Relaxed crystal structures

Hf6Ge (I4/mmm), relaxed in r2SCAN:
{"group": "I4/mmm", "cell": {"a": 4.461, "c": 15.662}, "sites": [["Hf", "4e", 0, 0, 0.2501], ["Hf", "8g", 0, 0.5, 0.1107], ["Ge", "2a", 0, 0, 0]]}

Hf6Ge (P63/m), relaxed in r2SCAN:
{"group": "P6_3/m", "cell": {"a": 8.309, "c": 4.905}, "sites": [["Ge", "2c", "1/3", "2/3", 0.25], ["Hf", "6h", 0.7416, 0.8265, 0.25], ["Hf", "6h", 0.9003, 0.5018, 0.25]]}

Hf6Ge (Pbcm), relaxed in r2SCAN:
{"group": "Pbcm", "cell": {"a": 5.707, "b": 6.414, "c": 16.532}, "sites": [["Hf", "4c", 0.5378, 0.25, 0], ["Hf", "8e", 0.119, 0.0579, 0.0856], ["Hf", "8e", 0.638, 0.9775, 0.1438], ["Hf", "4d", 0.0991, 0.8011, 0.25], ["Ge", "4d", 0.6534, 0.6573, 0.25]]}

Hf6Ge (Iba2), relaxed in r2SCAN:
{"group": "Iba2", "cell": {"a": 83.816, "b": 6.529, "c": 5.399}, "sites": [["Ge", "4a", 0, 0, 0.25], ["Ge", "8c", 0.0394, 0.5003, 0.2498], ["Ge", "8c", 0.0776, -0.0022, 0.2484], ["Hf", "8c", 0.0123, 0.6558, -0.0002], ["Hf", "8c", 0.0269, 0.1566, -0.0002], ["Hf", "8c", 0.0511, 0.844, -0.0011], ["Hf", "8c", 0.0665, 0.3486, 0.001], ["Hf", "8c", 0.0934, 0.6493, -0.0077], ["Hf", "8c", 0.1035, 0.1403, 0.0065], ["Hf", "8c", 0.1302, 0.1356, 0.3903], ["Hf", "8c", 0.1291, 0.5939, 0.3456], ["Hf", "8c", 0.1594, 0.1324, 0.0151], ["Hf", "8c", 0.16, 0.6222, 0.0239], ["Hf", "8c", 0.1894, 0.1221, 0.3645], ["Hf", "8c", 0.1899, 0.6265, 0.3683], ["Hf", "8c", 0.2199, 0.1235, 0.0234], ["Hf", "8c", 0.2199, 0.6269, 0.0204], ["Hf", "8c", 0.2501, 0.1251, 0.3661]]}

Hf6Ge (C2/m), relaxed in r2SCAN:
{"group": "C2/m", "cell": {"a": 5.431, "b": 9.476, "c": 46.011, "beta": 92.59}, "sites": [["Hf", "4g", 0, 0.3454, 0], ["Hf", "4i", 0.0117, 0, 0.0316], ["Ge", "8j", 0.2691, 0.25, 0.05], ["Hf", "4i", 0.5264, 0, 0.0691], ["Hf", "8j", 0.5383, 0.3454, 0.0999], ["Hf", "4i", 0.5501, 0, 0.1325], ["Ge", "8j", 0.3066, 0.2505, 0.1495], ["Hf", "4i", 0.0677, 0, 0.1748], ["Hf", "8j", 0.0713, 0.3426, 0.1982], ["Hf", "4i", 0.7437, 0, 0.2518], ["Hf", "8j", 0.7287, 0.3384, 0.2491], ["Hf", "4i", 0.0978, 0, 0.3054], ["Hf", "8j", 0.0926, 0.3314, 0.3062], ["Hf", "4i", 0.7807, 0, 0.3611], ["Hf", "8j", 0.7792, 0.3338, 0.3611], ["Hf", "4i", 0.1353, 0, 0.417], ["Hf", "8j", 0.1358, 0.3335, 0.4168], ["Hf", "4i", 0.8215, 0, 0.4722], ["Hf", "8j", 0.822, 0.3332, 0.4722]]}

Hf6Ge (C2/m), relaxed in r2SCAN:
{"group": "C2/m", "cell": {"a": 5.422, "b": 9.497, "c": 57.028, "beta": 90.73}, "sites": [["Ge", "4g", 0, 0.25, 0], ["Hf", "4i", 0.252, 0, 0.0149], ["Hf", "8j", 0.2555, 0.3459, 0.0404], ["Hf", "4i", 0.2587, 0, 0.0658], ["Ge", "8j", 0.0108, 0.25, 0.0808], ["Hf", "4i", 0.7625, 0, 0.0954], ["Hf", "8j", 0.7668, 0.3457, 0.1212], ["Hf", "4i", 0.7673, 0, 0.1462], ["Ge", "8j", 0.0212, 0.25, 0.1619], ["Hf", "4i", 0.2699, 0, 0.1738], ["Hf", "8j", 0.2785, 0.3394, 0.2039], ["Hf", "4i", 0.288, 0, 0.2203], ["Hf", "4i", 0.6791, 0, 0.2547], ["Hf", "8j", 0.6117, 0.3098, 0.2545], ["Hf", "4i", 0.3007, 0, 0.2965], ["Hf", "8j", 0.3044, 0.3325, 0.2999], ["Hf", "4i", 0.6414, 0, 0.3434], ["Hf", "8j", 0.6498, 0.3363, 0.3435], ["Hf", "4i", 0.3178, 0, 0.3883], ["Hf", "8j", 0.3169, 0.3337, 0.3882], ["Hf", "4i", 0.6599, 0, 0.4329], ["Hf", "8j", 0.6589, 0.333, 0.4329], ["Hf", "4i", 0.329, 0, 0.4777], ["Hf", "8j", 0.3291, 0.3333, 0.4776]]}

Hf6Ge (Cmcm), relaxed in r2SCAN:
{"group": "Cmcm", "cell": {"a": 3.676, "b": 10.527, "c": 15.456}, "sites": [["Hf", "4a", 0, 0, 0], ["Hf", "8f", 0, 0.2974, 0.0784], ["Hf", "8f", 0, 0.5796, 0.1408], ["Hf", "4c", 0, 0.8846, 0.25], ["Ge", "4c", 0, 0.1838, 0.25]]}

Hf6Ge (Cm), relaxed in r2SCAN:
{"group": "Cm", "cell": {"a": 5.409, "b": 9.508, "c": 63.081, "beta": 92.11}, "sites": [["Ge", "4b", 0, 0.25, 0], ["Hf", "2a", 0.2558, 0, 0.0135], ["Hf", "4b", 0.2656, 0.3458, 0.0365], ["Hf", "2a", 0.2755, 0, 0.0596], ["Ge", "4b", 0.0313, 0.25, 0.073], ["Hf", "2a", 0.7872, 0, 0.0867], ["Hf", "4b", 0.7966, 0.3459, 0.1095], ["Hf", "2a", 0.8081, 0, 0.1328], ["Ge", "4b", 0.0625, 0.2502, 0.1458], ["Hf", "2a", 0.3203, 0, 0.162], ["Hf", "4b", 0.3275, 0.3493, 0.1816], ["Ge", "2a", 0.8351, 0, 0.2196], ["Hf", "4b", 0.8456, 0.3507, 0.213], ["Hf", "2a", 0.4682, 0, 0.2548], ["Hf", "4b", 0.4527, 0.3332, 0.2554], ["Hf", "2a", 0.8138, 0, 0.295], ["Hf", "4b", 0.8114, 0.3332, 0.2949], ["Hf", "2a", 0.4918, 0, 0.3358], ["Hf", "4b", 0.4936, 0.3326, 0.336], ["Hf", "2a", 0.846, 0, 0.3761], ["Hf", "4b", 0.8467, 0.3336, 0.3762], ["Hf", "2a", 0.5273, 0, 0.4168], ["Hf", "4b", 0.5267, 0.3335, 0.4167], ["Hf", "2a", 0.8815, 0, 0.4572], ["Hf", "4b", 0.8814, 0.3333, 0.4572], ["Hf", "2a", 0.5618, 0, 0.4977], ["Hf", "4b", 0.5618, 0.3333, 0.4977], ["Hf", "2a", 0.9163, 0, 0.5381], ["Hf", "4b", 0.9161, 0.3333, 0.5381], ["Hf", "2a", 0.5965, 0, 0.5785], ["Hf", "4b", 0.5966, 0.3333, 0.5786], ["Hf", "2a", 0.951, 0, 0.6191], ["Hf", "4b", 0.9509, 0.3333, 0.6191], ["Hf", "2a", 0.6319, 0, 0.6594], ["Hf", "4b", 0.631, 0.3335, 0.6595], ["Hf", "2a", 0.9841, 0, 0.7001], ["Hf", "4b", 0.9855, 0.3338, 0.7001], ["Hf", "2a", 0.6609, 0, 0.7408], ["Hf", "4b", 0.6669, 0.3309, 0.7401], ["Hf", "2a", 1.0145, 0, 0.7796], ["Hf", "4b", 0.0284, 0.3385, 0.7819], ["Hf", "4b", 0.6772, 0.3429, 0.8189], ["Hf", "2a", 0.6792, 0, 0.836], ["Ge", "4b", 0.9383, 0.2495, 0.8544], ["Hf", "2a", 0.1935, 0, 0.8668], ["Hf", "4b", 0.2031, 0.3456, 0.8906], ["Hf", "2a", 0.2128, 0, 0.9131], ["Ge", "4b", 0.9688, 0.25, 0.927], ["Hf", "2a", 0.7249, 0, 0.9404], ["Hf", "4b", 0.7342, 0.3458, 0.9635], ["Hf", "2a", 0.7442, 0, 0.9865]]}

Hf6Ge (I4/mcm), relaxed in r2SCAN:
{"group": "I4/mcm", "cell": {"a": 10.843, "c": 5.1}, "sites": [["Hf", "8h", 0.1049, 0.6049, 0], ["Hf", "16k", 0.095, 0.2059, 0], ["Ge", "4a", 0, 0, 0.25]]}

Hf6Ge (Cm), no spin, relaxed in r2SCAN:
{"group": "Cm", "cell": {"a": 5.384, "b": 9.546, "c": 28.817, "beta": 89.45}, "sites": [["Hf", "4b", 0, 0.3461, 0], ["Hf", "2a", 0.9986, 0, 0.05], ["Ge", "4b", 0.2463, 0.2501, 0.0791], ["Hf", "2a", 0.4956, 0, 0.1137], ["Hf", "4b", 0.4922, 0.3496, 0.1572], ["Ge", "2a", 0.9795, 0, 0.2405], ["Hf", "4b", 0.9922, 0.3513, 0.2254], ["Hf", "2a", 0.5761, 0, 0.317], ["Hf", "4b", 0.561, 0.3322, 0.3187], ["Hf", "2a", 0.9026, 0, 0.4051], ["Hf", "4b", 0.901, 0.3337, 0.405], ["Hf", "2a", 0.5572, 0, 0.4945], ["Hf", "4b", 0.5583, 0.3327, 0.495], ["Hf", "2a", 0.8893, 0, 0.583], ["Hf", "4b", 0.8908, 0.3339, 0.5832], ["Hf", "2a", 0.5419, 0, 0.6726], ["Hf", "4b", 0.5491, 0.3305, 0.6712], ["Hf", "2a", 0.8789, 0, 0.7568], ["Hf", "4b", 0.8902, 0.3386, 0.7626], ["Hf", "4b", 0.513, 0.3437, 0.8433], ["Hf", "2a", 0.5057, 0, 0.8814], ["Ge", "4b", 0.7547, 0.2495, 0.921], ["Hf", "2a", 0.0033, 0, 0.9484]]}

Hf6Ge (P1), relaxed in r2SCAN:
{"group": "P1", "cell": {"a": 5.438, "b": 5.479, "c": 63.131, "alpha": 91.03, "beta": 91.87, "gamma": 120.3}, "sites": [["Ge", "1a", 0.75, 0.25, 0], ["Ge", "1a", 0.2501, 0.7501, 0.0001], ["Hf", "1a", 0.2588, 0.2571, 0.0136], ["Hf", "1a", 0.9269, 0.6137, 0.0365], ["Hf", "1a", 0.6204, 0.9251, 0.0365], ["Hf", "1a", 0.2888, 0.282, 0.0596], ["Ge", "1a", 0.7971, 0.2888, 0.0731], ["Ge", "1a", 0.2975, 0.7891, 0.073], ["Hf", "1a", 0.8068, 0.7967, 0.0868], ["Hf", "1a", 0.4727, 0.1508, 0.1096], ["Hf", "1a", 0.1696, 0.465, 0.1094], ["Hf", "1a", 0.8341, 0.8187, 0.133], ["Ge", "1a", 0.8475, 0.3304, 0.1452], ["Ge", "1a", 0.3408, 0.8239, 0.1462], ["Hf", "1a", 0.358, 0.3363, 0.1621], ["Hf", "1a", 0.0101, 0.6624, 0.1826], ["Hf", "1a", 0.7318, 0.0273, 0.1807], ["Ge", "1a", 0.8893, 0.3399, 0.2194], ["Hf", "1a", 0.5469, 0.704, 0.2156], ["Hf", "1a", 0.2627, 0.1036, 0.2127], ["Hf", "1a", 0.2762, 0.3686, 0.2555], ["Hf", "1a", 0.9608, 0.706, 0.2538], ["Hf", "1a", 0.6258, 0.0461, 0.2565], ["Hf", "1a", 0.6522, 0.7319, 0.2951], ["Hf", "1a", 0.307, 0.0641, 0.2952], ["Hf", "1a", -0.0166, 0.4106, 0.2952], ["Hf", "1a", 0.3412, 0.422, 0.336], ["Hf", "1a", 0.0063, 0.7556, 0.3362], ["Hf", "1a", 0.6732, 0.0867, 0.336], ["Hf", "1a", 0.6993, 0.7796, 0.3764], ["Hf", "1a", 0.3683, 0.1135, 0.3763], ["Hf", "1a", 0.0332, 0.4442, 0.3763], ["Hf", "1a", 0.3926, 0.4641, 0.4169], ["Hf", "1a", 0.06, 0.7976, 0.4168], ["Hf", "1a", 0.7265, 0.1315, 0.4169], ["Hf", "1a", 0.7531, 0.822, 0.4573], ["Hf", "1a", 0.419, 0.1552, 0.4573], ["Hf", "1a", 0.0862, 0.4893, 0.4573], ["Hf", "1a", 0.4457, 0.5079, 0.4978], ["Hf", "1a", 0.1119, 0.8409, 0.4978], ["Hf", "1a", 0.7788, 0.174, 0.4977], ["Hf", "1a", 0.8053, 0.8654, 0.5382], ["Hf", "1a", 0.4721, 0.1986, 0.5382], ["Hf", "1a", 0.1385, 0.5317, 0.5382], ["Hf", "1a", 0.4978, 0.5504, 0.5786], ["Hf", "1a", 0.1649, 0.8839, 0.5787], ["Hf", "1a", 0.8313, 0.2175, 0.5787], ["Hf", "1a", 0.8581, 0.9084, 0.6191], ["Hf", "1a", 0.5245, 0.2415, 0.6192], ["Hf", "1a", 0.1911, 0.5751, 0.6192], ["Hf", "1a", 0.5511, 0.5942, 0.6594], ["Hf", "1a", 0.2169, 0.927, 0.6596], ["Hf", "1a", 0.8839, 0.2599, 0.6596], ["Hf", "1a", 0.9091, 0.9499, 0.7002], ["Hf", "1a", 0.5768, 0.2851, 0.7002], ["Hf", "1a", 0.2444, 0.6175, 0.7002], ["Hf", "1a", 0.599, 0.6321, 0.7408], ["Hf", "1a", 0.2725, 0.9692, 0.7402], ["Hf", "1a", 0.9346, 0.3055, 0.7402], ["Hf", "1a", 0.9553, 0.9874, 0.7799], ["Hf", "1a", 0.6321, 0.3417, 0.782], ["Hf", "1a", 0.3083, 0.6643, 0.7816], ["Hf", "1a", 0.2934, 0.0005, 0.819], ["Hf", "1a", 0.9799, 0.3174, 0.8189], ["Hf", "1a", 0.6428, 0.662, 0.836], ["Ge", "1a", 0.6567, 0.1728, 0.8545], ["Ge", "1a", 0.1559, 0.674, 0.8545], ["Hf", "1a", 0.1643, 0.1799, 0.8669], ["Hf", "1a", 0.833, 0.5363, 0.8906], ["Hf", "1a", 0.5253, 0.8475, 0.8906], ["Hf", "1a", 0.1937, 0.2037, 0.9131], ["Ge", "1a", 0.7028, 0.2113, 0.927], ["Ge", "1a", 0.2027, 0.7111, 0.927], ["Hf", "1a", 0.7118, 0.7187, 0.9404], ["Hf", "1a", 0.3798, 0.0747, 0.9635], ["Hf", "1a", 0.0727, 0.386, 0.9635], ["Hf", "1a", 0.7413, 0.7428, 0.9865]]}

Hf6Ge (P21/c), relaxed in r2SCAN:
{"group": "P2_1/c", "cell": {"a": 20.864, "b": 5.491, "c": 10.614, "beta": 103.37}, "sites": [["Hf", "4e", 0.0189, 0.1692, 0.1938], ["Hf", "4e", 0.0571, 0.6637, 0.0764], ["Hf", "4e", 0.0909, 0.1671, 0.9683], ["Hf", "4e", 0.1278, 0.6806, 0.8491], ["Hf", "4e", 0.1709, 0.1786, 0.7439], ["Hf", "4e", 0.2082, 0.6383, 0.6159], ["Hf", "4e", 0.2321, 0.1283, 0.5137], ["Hf", "4e", 0.2755, 0.6624, 0.3786], ["Hf", "4e", 0.3294, 0.1475, 0.3329], ["Hf", "4e", 0.364, 0.616, 0.1612], ["Hf", "4e", 0.4319, 0.6196, 0.4391], ["Hf", "4e", 0.4709, 0.1303, 0.2655], ["Ge", "4e", 0.3461, 0.1038, 0.0828], ["Ge", "4e", 0.4489, 0.1213, 0.5231]]}
